Relaxed crystal structures

HfMnSn2 (Cmmm), relaxed in r2SCAN:
{"group": "Cmmm", "cell": {"a": 3.206, "b": 34.212, "c": 3.184}, "sites": [["Hf", "4i", 0, 0.1453, 0], ["Mn", "4j", 0, 0.4072, 0.5], ["Sn", "4i", 0, 0.0431, 0], ["Sn", "4j", 0, 0.2914, 0.5]]}

HfMnSn2 (P-3m1), relaxed in r2SCAN:
{"group": "P-3m1", "cell": {"a": 4.12, "c": 6.234}, "sites": [["Hf", "1a", 0, 0, 0], ["Mn", "1b", 0, 0, 0.5], ["Sn", "2d", "1/3", "2/3", 0.278]]}

HfMnSn2 (Pbam), relaxed in r2SCAN:
{"group": "Pbam", "cell": {"a": 9.842, "b": 11.016, "c": 8.899}, "sites": [["Hf", "4g", 0.3359, 0.1827, 0], ["Hf", "8i", 0.3354, 0.4532, 0.2404], ["Mn", "4f", 0, 0.5, 0.243], ["Mn", "8i", 0.0842, 0.2575, 0.2434], ["Sn", "8i", 0.3295, 0.1814, 0.3315], ["Sn", "4g", 0.1385, 0.4051, 0], ["Sn", "4h", 0.138, 0.4092, 0.5], ["Sn", "4g", 0.0432, 0.1216, 0], ["Sn", "4h", 0.0373, 0.1248, 0.5]]}

HfMnSn2 (Cmmm), relaxed in r2SCAN:
{"group": "Cmmm", "cell": {"a": 19.001, "b": 5.813, "c": 8.805}, "sites": [["Hf", "4g", 0.1388, 0.5, 0], ["Hf", "8o", 0.0906, 0, 0.2451], ["Mn", "8m", 0.25, 0.25, 0.24], ["Mn", "4l", 0, 0.5, 0.2487], ["Sn", "8o", 0.1363, 0.5, 0.3334], ["Sn", "4g", 0.1964, 0, 0], ["Sn", "4h", 0.1993, 0, 0.5], ["Sn", "4i", 0, 0.2401, 0], ["Sn", "4j", 0, 0.2356, 0.5]]}

HfMnSn2 (Pnnm), relaxed in r2SCAN:
{"group": "Pnnm", "cell": {"a": 9.94, "b": 11.284, "c": 8.716}, "sites": [["Hf", "4g", 0.3378, 0.186, 0], ["Hf", "8h", 0.3365, 0.4528, 0.2543], ["Mn", "4f", 0, 0.5, 0.2473], ["Mn", "8h", 0.0851, 0.2581, 0.2509], ["Sn", "8h", 0.3303, 0.1813, 0.3351], ["Sn", "4g", 0.1463, 0.4028, 0], ["Sn", "4g", 0.1328, 0.4106, 0.5], ["Sn", "4g", 0.0431, 0.1207, 0], ["Sn", "4g", 0.0412, 0.1191, 0.5]]}

HfMnSn2 (Cm), relaxed in r2SCAN:
{"group": "Cm", "cell": {"a": 16.7, "b": 9.282, "c": 11.638, "beta": 89.45}, "sites": [["Sn", "2a", 0.155, 0, 0.125], ["Hf", "2a", 0.1202, 0, 0.6345], ["Hf", "2a", 0.8277, 0, 0.3749], ["Hf", "2a", 0.8203, 0, 0.8844], ["Hf", "4b", 0.8968, 0.2173, 0.1302], ["Hf", "4b", 0.8994, 0.2449, 0.626], ["Hf", "4b", 0.0436, 0.2515, 0.3876], ["Hf", "4b", 0.0513, 0.2331, 0.8744], ["Mn", "2a", 0.4794, 0, -0.0021], ["Mn", "2a", 0.4668, 0, 0.2534], ["Sn", "2a", 0.4707, 0, 0.5084], ["Mn", "2a", 0.4827, 0, 0.7627], ["Mn", "4b", 0.2227, 0.2533, 0.0025], ["Mn", "4b", 0.2152, 0.2507, 0.2551], ["Mn", "4b", 0.2244, 0.2497, 0.5051], ["Mn", "4b", 0.2309, 0.255, 0.7592], ["Sn", "2a", -0.0154, 0, 0.0059], ["Sn", "2a", -0.0088, 0, 0.2547], ["Sn", "2a", -0.0266, 0, 0.5054], ["Sn", "2a", -0.0324, 0, 0.7532], ["Sn", "2a", 0.3274, 0, 0.1149], ["Sn", "2a", 0.2912, 0, 0.6339], ["Sn", "2a", 0.6562, 0, 0.3824], ["Sn", "2a", 0.6452, 0, 0.8814], ["Sn", "2a", 0.7635, 0, 0.1314], ["Sn", "2a", 0.7723, 0, 0.6281], ["Sn", "2a", 0.1741, 0, 0.3887], ["Sn", "2a", 0.1857, 0, 0.8706], ["Sn", "4b", 0.0754, 0.324, 0.1326], ["Sn", "4b", 0.0912, 0.3182, 0.6375], ["Sn", "4b", 0.857, 0.3154, 0.3689], ["Sn", "4b", 0.8715, 0.3167, 0.8801]]}

HfMnSn2 (P21), relaxed in r2SCAN:
{"group": "P2_1", "cell": {"a": 5.499, "b": 5.558, "c": 5.517, "beta": 89.62}, "sites": [["Hf", "2a", 0.1381, 0.14, 0.8975], ["Mn", "2a", 0.3367, 0.8562, 0.375], ["Sn", "2a", 0.8282, 0.8439, 0.5863], ["Sn", "2a", 0.651, 0.1548, 0.1099]]}

HfMnSn2 (C2/m), relaxed in r2SCAN:
{"group": "C2/m", "cell": {"a": 13.821, "b": 4.593, "c": 5.8, "beta": 103.91}, "sites": [["Hf", "4i", 0.2031, 0, 0.3502], ["Mn", "2a", 0, 0, 0], ["Mn", "2c", 0, 0, 0.5], ["Sn", "4i", 0.1817, 0, 0.8413], ["Sn", "4i", 0.4348, 0, 0.6959]]}

HfMnSn2 (Pbam), no spin, relaxed in r2SCAN:
{"group": "Pbam", "cell": {"a": 9.686, "b": 10.668, "c": 8.677}, "sites": [["Hf", "4g", 0.3299, 0.1803, 0], ["Hf", "8i", 0.327, 0.4546, 0.2375], ["Mn", "4f", 0, 0.5, 0.2423], ["Mn", "8i", 0.0925, 0.257, 0.2458], ["Sn", "8i", 0.338, 0.1834, 0.3331], ["Sn", "4g", 0.1285, 0.4036, 0], ["Sn", "4h", 0.133, 0.4106, 0.5], ["Sn", "4g", 0.0377, 0.1267, 0], ["Sn", "4h", 0.0448, 0.1285, 0.5]]}

HfMnSn2 (Cmmm), no spin, relaxed in r2SCAN:
{"group": "Cmmm", "cell": {"a": 18.478, "b": 5.617, "c": 8.656}, "sites": [["Hf", "4g", 0.1411, 0.5, 0], ["Hf", "8o", 0.0954, 0, 0.2401], ["Mn", "8m", 0.25, 0.25, 0.2399], ["Mn", "4l", 0, 0.5, 0.2501], ["Sn", "8o", 0.138, 0.5, 0.334], ["Sn", "4g", 0.2015, 0, 0], ["Sn", "4h", 0.2041, 0, 0.5], ["Sn", "4i", 0, 0.244, 0], ["Sn", "4j", 0, 0.2421, 0.5]]}

HfMnSn2 (I4/mmm), relaxed in r2SCAN:
{"group": "I4/mmm", "cell": {"a": 4.154, "c": 38.564}, "sites": [["Hf", "4e", 0, 0, 0.0646], ["Hf", "4e", 0, 0, 0.3155], ["Mn", "4c", 0, 0.5, 0], ["Mn", "4d", 0, 0.5, 0.25], ["Sn", "4e", 0, 0, 0.2021], ["Sn", "4e", 0, 0, 0.4516], ["Sn", "8g", 0, 0.5, 0.1248]]}
